Relaxed structures from a DFT study of dicobalt hexacarbonyl tert-butylacetylene adsorbed on Ru(0001), with a quarter layer of O in hcp hollows (2×2)

They can include metastable forms and reference structures, such as a clean host or a free molecule. Learned potentials proposed many of the starting structures, and made any amorphous part.

A slab (C12Co2H10O13Ru112), relaxed in rev-vdW-DF2 with the first 56 atoms held:
149
Lattice="14.3468 0 0 -7.1734 12.4247 0 0 0 31.1643" pbc="T T F"
Ru 4.099 0.592 5.027
Ru 11.272 0.592 5.027
Ru -0.513 1.479 5.027
Ru 6.661 1.479 5.027
Ru 2.05 2.366 5.027
Ru 9.223 2.366 5.027
Ru 4.611 3.254 5.027
Ru 11.785 3.254 5.027
Ru 0 4.142 5.027
Ru 7.174 4.142 5.027
Ru 2.562 5.029 5.027
Ru 9.735 5.029 5.027
Ru -2.05 5.916 5.027
Ru 5.124 5.916 5.027
Ru 0.513 6.804 5.027
Ru 7.686 6.804 5.027
Ru -4.099 7.692 5.027
Ru 3.074 7.692 5.027
Ru -1.537 8.579 5.027
Ru 5.637 8.579 5.027
Ru 1.024 9.466 5.027
Ru 8.198 9.466 5.027
Ru -3.587 10.354 5.027
Ru 3.587 10.354 5.027
Ru -1.024 11.241 5.027
Ru 6.148 11.241 5.027
Ru -5.636 12.129 5.027
Ru 1.537 12.129 5.027
Ru 5.636 0.296 7.164
Ru 12.809 0.296 7.164
Ru 1.024 1.183 7.164
Ru 8.198 1.183 7.164
Ru 3.587 2.071 7.164
Ru 10.76 2.071 7.164
Ru -1.024 2.959 7.164
Ru 6.148 2.959 7.164
Ru 1.537 3.845 7.164
Ru 8.711 3.845 7.164
Ru 4.099 4.733 7.164
Ru 11.272 4.733 7.164
Ru -0.513 5.621 7.164
Ru 6.661 5.621 7.164
Ru 2.05 6.508 7.164
Ru 9.223 6.508 7.164
Ru -2.562 7.396 7.164
Ru 4.611 7.396 7.164
Ru 0 8.283 7.164
Ru 7.174 8.283 7.164
Ru -4.611 9.17 7.164
Ru 2.561 9.17 7.164
Ru -2.05 10.058 7.164
Ru 5.124 10.058 7.164
Ru 0.513 10.946 7.164
Ru 7.686 10.946 7.164
Ru -4.099 11.833 7.164
Ru 3.074 11.833 7.164
Ru 4.095 0.58 9.276
Ru 11.285 0.613 9.319
Ru -0.535 1.482 9.325
Ru 6.67 1.455 9.303
Ru 2.056 2.38 9.318
Ru 9.22 2.367 9.282
Ru 11.787 3.244 9.34
Ru 4.585 3.263 9.311
Ru -0.002 4.15 9.282
Ru 7.177 4.143 9.313
Ru 2.571 5.003 9.319
Ru 9.723 5.02 9.302
Ru -2.034 5.923 9.311
Ru 5.125 5.912 9.269
Ru 0.49 6.803 9.311
Ru 7.677 6.783 9.283
Ru -4.103 7.689 9.297
Ru 3.093 7.704 9.318
Ru -1.527 8.565 9.272
Ru 5.61 8.586 9.311
Ru 1.024 9.458 9.271
Ru 8.213 9.486 9.3
Ru 3.591 10.331 9.312
Ru -3.602 10.351 9.3
Ru 6.158 11.236 9.284
Ru -0.998 11.255 9.298
Ru -5.625 12.086 9.33
Ru 1.514 12.129 9.313
Ru 6.139 2.936 11.324
Ru 2.056 6.509 11.329
Ru 9.158 6.461 11.342
Ru 7.146 8.237 11.335
Ru 3.062 11.83 11.328
Ru 5.733 0.316 11.427
Ru 12.753 0.373 11.417
Ru 8.145 1.114 11.416
Ru 1.012 1.198 11.361
Ru 10.849 2.042 11.426
Ru 3.57 2.177 11.401
Ru -1.089 2.885 11.423
Ru 1.636 3.832 11.419
Ru 8.662 3.898 11.41
Ru 4.038 4.67 11.422
Ru 11.246 4.755 11.375
Ru 6.702 5.589 11.381
Ru -0.497 5.667 11.41
Ru 4.567 7.478 11.418
Ru -0.001 8.252 11.382
Ru 2.658 9.146 11.422
Ru -2.092 10.025 11.388
Ru 5.035 10.006 11.414
Ru 0.518 11.012 11.448
Ru -2.442 7.402 11.467
Ru -4.592 9.124 11.529
Ru -4.109 11.834 11.518
Ru 7.703 10.916 11.585
H -1.076 11.101 12.43
O 9.226 2.344 12.547
O 4.185 0.751 12.598
O 0.012 4.105 12.551
O 5.113 5.916 12.555
O 1.085 9.441 12.589
O 5.964 11.271 12.622
C 8.11 9.232 12.976
C -5.571 12.161 13
C -3.172 9.8 13.061
O 8.927 5.962 13.406
C -1.783 7.224 13.406
O 1.217 0.803 13.515
O 10.954 4.956 13.455
C 10.217 6.01 13.485
O 7.296 8.442 13.488
Co -5.058 10.466 13.7
Co -3.486 7.837 13.822
O -0.853 6.831 14.031
C -3.285 9.841 14.409
H -1.6 12.068 14.409
H -0.594 9.727 14.642
H 4.004 0.034 15.157
C -5.879 10.707 15.238
C -2.225 11.912 15.298
C -3.546 7.32 15.492
C -1.106 9.694 15.614
C -2.47 10.413 15.561
H -1.205 8.644 15.918
O 7.839 10.846 16.19
H -1.701 12.344 16.164
H -0.467 10.202 16.352
O -3.556 6.873 16.553
C -3.174 10.287 16.921
H -4.029 10.97 16.993
H -3.521 9.27 17.133
H -2.463 10.569 17.712

A slab (C12Co2H10O13Ru112), relaxed in vdW-DF2 with the first 56 atoms held:
149
Lattice="14.7878 0 0 -7.3939 12.8066 0 0 0 32.1222" pbc="T T F"
Ru 4.225 0.61 5.181
Ru 11.619 0.61 5.181
Ru -0.529 1.524 5.181
Ru 6.866 1.524 5.181
Ru 2.113 2.439 5.181
Ru 9.506 2.439 5.181
Ru 4.753 3.354 5.181
Ru 12.147 3.354 5.181
Ru 0 4.269 5.181
Ru 7.394 4.269 5.181
Ru 2.64 5.184 5.181
Ru 10.035 5.184 5.181
Ru -2.113 6.098 5.181
Ru 5.282 6.098 5.181
Ru 0.528 7.013 5.181
Ru 7.922 7.013 5.181
Ru -4.225 7.928 5.181
Ru 3.169 7.928 5.181
Ru -1.584 8.843 5.181
Ru 5.81 8.843 5.181
Ru 1.056 9.757 5.181
Ru 8.45 9.757 5.181
Ru -3.697 10.672 5.181
Ru 3.697 10.672 5.181
Ru -1.056 11.587 5.181
Ru 6.337 11.587 5.181
Ru -5.809 12.502 5.181
Ru 1.584 12.502 5.181
Ru 5.809 0.305 7.384
Ru 13.203 0.305 7.384
Ru 1.056 1.22 7.384
Ru 8.45 1.22 7.384
Ru 3.697 2.135 7.384
Ru 11.09 2.135 7.384
Ru -1.056 3.05 7.384
Ru 6.337 3.05 7.384
Ru 1.584 3.963 7.384
Ru 8.979 3.963 7.384
Ru 4.225 4.878 7.384
Ru 11.619 4.878 7.384
Ru -0.528 5.793 7.384
Ru 6.866 5.793 7.384
Ru 2.113 6.708 7.384
Ru 9.506 6.708 7.384
Ru -2.641 7.623 7.384
Ru 4.753 7.623 7.384
Ru 0 8.537 7.384
Ru 7.394 8.537 7.384
Ru -4.753 9.452 7.384
Ru 2.64 9.452 7.384
Ru -2.113 10.367 7.384
Ru 5.282 10.367 7.384
Ru 0.528 11.282 7.384
Ru 7.922 11.282 7.384
Ru -4.225 12.197 7.384
Ru 3.169 12.197 7.384
Ru 5.284 6.094 9.544
Ru 1.057 9.749 9.548
Ru 4.22 0.597 9.556
Ru 11.633 0.637 9.608
Ru -0.561 1.533 9.613
Ru 6.875 1.494 9.588
Ru 9.503 2.441 9.554
Ru 2.121 2.462 9.604
Ru 12.148 3.343 9.635
Ru 4.72 3.365 9.597
Ru -0.002 4.278 9.556
Ru 7.399 4.273 9.599
Ru 2.651 5.152 9.606
Ru 10.019 5.174 9.587
Ru -2.099 6.111 9.606
Ru 0.5 7.013 9.594
Ru 7.909 6.989 9.57
Ru -4.223 7.924 9.592
Ru 3.195 7.947 9.607
Ru -1.579 8.824 9.567
Ru 5.78 8.85 9.601
Ru 8.472 9.78 9.593
Ru 3.702 10.644 9.6
Ru -3.711 10.667 9.59
Ru -1.032 11.598 9.594
Ru 6.351 11.582 9.565
Ru -5.798 12.454 9.615
Ru 1.554 12.5 9.6
Ru 1.038 1.239 11.685
Ru 3.674 2.261 11.748
Ru 6.328 3.025 11.659
Ru 11.587 4.904 11.72
Ru -0.51 5.849 11.745
Ru 6.926 5.756 11.733
Ru 2.124 6.708 11.664
Ru 9.431 6.656 11.673
Ru 0.002 8.495 11.723
Ru 7.371 8.495 11.669
Ru 3.152 12.193 11.665
Ru 5.924 0.327 11.779
Ru 13.14 0.4 11.768
Ru 8.385 1.137 11.766
Ru 11.191 2.102 11.783
Ru -1.134 2.964 11.779
Ru 1.703 3.948 11.773
Ru 8.917 4.027 11.752
Ru 4.156 4.806 11.775
Ru 4.707 7.722 11.773
Ru 2.758 9.424 11.777
Ru -2.179 10.317 11.758
Ru 5.182 10.307 11.765
Ru 0.534 11.366 11.805
Ru -2.487 7.621 11.865
Ru -4.739 9.413 11.898
Ru 7.958 11.246 11.938
Ru -4.265 12.2 11.863
H -1.123 11.425 12.749
O 4.312 0.776 12.929
O 9.502 2.421 12.886
O 0.013 4.24 12.886
O 5.275 6.098 12.894
O 1.119 9.729 12.927
O 6.155 11.62 12.958
C 8.376 9.523 13.428
C -3.23 10.063 13.52
C -5.687 12.51 13.473
O 9.301 6.26 13.849
O 11.275 5.129 13.905
C -1.788 7.442 13.913
O 7.561 8.74 13.918
O 1.303 0.764 13.95
C 10.578 6.195 14.01
Co -5.205 10.782 14.168
Co -3.504 8.021 14.36
O -0.817 7.086 14.489
C -3.313 10.204 14.836
H -1.64 12.462 14.813
H -0.592 10.113 15.099
H 4.2 0.046 15.559
C -2.254 12.316 15.701
C -6.026 10.998 15.76
C -2.491 10.804 15.99
C -3.593 7.581 16.096
C -1.108 10.09 16.061
H -1.202 9.05 16.376
H -1.731 12.759 16.553
O 8.15 11.111 16.727
H -0.483 10.608 16.793
O -3.621 7.189 17.18
C -3.196 10.695 17.367
H -4.066 11.35 17.42
H -3.512 9.681 17.601
H -2.499 11.016 18.143

A slab (O7Ru112), relaxed in r2SCAN+rVV10 with the first 56 atoms held:
119
Lattice="14.2712 0 0 -7.1356 12.3592 0 0 0 24" pbc="T T F"
Ru 4.077 0.589 5
Ru 11.213 0.589 5
Ru -0.51 1.471 5
Ru 6.626 1.471 5
Ru 2.039 2.354 5
Ru 9.174 2.354 5
Ru 4.587 3.237 5
Ru 11.723 3.237 5
Ru 0 4.12 5
Ru 7.136 4.12 5
Ru 2.548 5.003 5
Ru 9.684 5.003 5
Ru -2.039 5.885 5
Ru 5.097 5.885 5
Ru 0.51 6.768 5
Ru 7.645 6.768 5
Ru -4.077 7.651 5
Ru 3.058 7.651 5
Ru -1.529 8.534 5
Ru 5.607 8.534 5
Ru 1.019 9.416 5
Ru 8.155 9.416 5
Ru -3.568 10.299 5
Ru 3.568 10.299 5
Ru -1.019 11.182 5
Ru 6.116 11.182 5
Ru -5.606 12.065 5
Ru 1.529 12.065 5
Ru 5.606 0.294 7.126
Ru 12.742 0.294 7.126
Ru 1.019 1.177 7.126
Ru 8.155 1.177 7.126
Ru 3.568 2.06 7.126
Ru 10.703 2.06 7.126
Ru -1.019 2.943 7.126
Ru 6.116 2.943 7.126
Ru 1.529 3.825 7.126
Ru 8.665 3.825 7.126
Ru 4.077 4.708 7.126
Ru 11.213 4.708 7.126
Ru -0.51 5.591 7.126
Ru 6.626 5.591 7.126
Ru 2.039 6.474 7.126
Ru 9.174 6.474 7.126
Ru -2.549 7.357 7.126
Ru 4.587 7.357 7.126
Ru 0 8.239 7.126
Ru 7.136 8.239 7.126
Ru -4.587 9.122 7.126
Ru 2.548 9.122 7.126
Ru -2.039 10.005 7.126
Ru 5.097 10.005 7.126
Ru 0.51 10.888 7.126
Ru 7.645 10.888 7.126
Ru -4.077 11.771 7.126
Ru 3.058 11.771 7.126
Ru 4.076 0.584 9.215
Ru 9.175 2.339 9.216
Ru 0.001 4.118 9.216
Ru 5.083 5.883 9.216
Ru -4.07 7.656 9.242
Ru 1.018 9.413 9.216
Ru 6.116 11.181 9.215
Ru 11.233 0.61 9.28
Ru 6.636 1.439 9.277
Ru -0.541 1.476 9.283
Ru 2.055 2.372 9.279
Ru 4.558 3.244 9.277
Ru 11.726 3.217 9.279
Ru 7.15 4.133 9.274
Ru 2.554 4.97 9.278
Ru 9.667 4.999 9.251
Ru -2.022 5.899 9.256
Ru 7.644 6.749 9.251
Ru 0.483 6.774 9.284
Ru 3.077 7.675 9.281
Ru -1.515 8.514 9.259
Ru 5.589 8.534 9.28
Ru 8.166 9.432 9.256
Ru -3.589 10.311 9.261
Ru 3.579 10.27 9.282
Ru -1.009 11.193 9.28
Ru -5.598 12.037 9.284
Ru 1.497 12.065 9.281
Ru 1.016 1.176 11.277
Ru 6.098 2.919 11.277
Ru 11.224 4.751 11.279
Ru 2.039 6.473 11.276
Ru -2.518 7.344 11.304
Ru 7.177 8.256 11.279
Ru -4.601 9.147 11.304
Ru -2.075 9.962 11.279
Ru 3.056 11.768 11.276
Ru 5.699 0.267 11.373
Ru 12.712 0.382 11.373
Ru 8.096 1.113 11.369
Ru 3.534 2.147 11.37
Ru 10.786 2.05 11.373
Ru -1.084 2.877 11.372
Ru 1.62 3.808 11.374
Ru 8.636 3.922 11.396
Ru 4.028 4.643 11.369
Ru 6.731 5.573 11.397
Ru -0.546 5.681 11.37
Ru 9.128 6.419 11.35
Ru 4.568 7.434 11.371
Ru -0.069 8.171 11.37
Ru 2.646 9.102 11.374
Ru 5.043 9.931 11.372
Ru 7.743 10.863 11.372
Ru 0.475 10.965 11.374
Ru -4.134 11.694 11.369
O 4.077 0.583 12.491
O 9.19 2.311 12.513
O -0.004 4.123 12.492
O 5.057 5.896 12.513
O 1.019 9.41 12.493
O 6.119 11.179 12.491
O 8.205 5.349 12.787
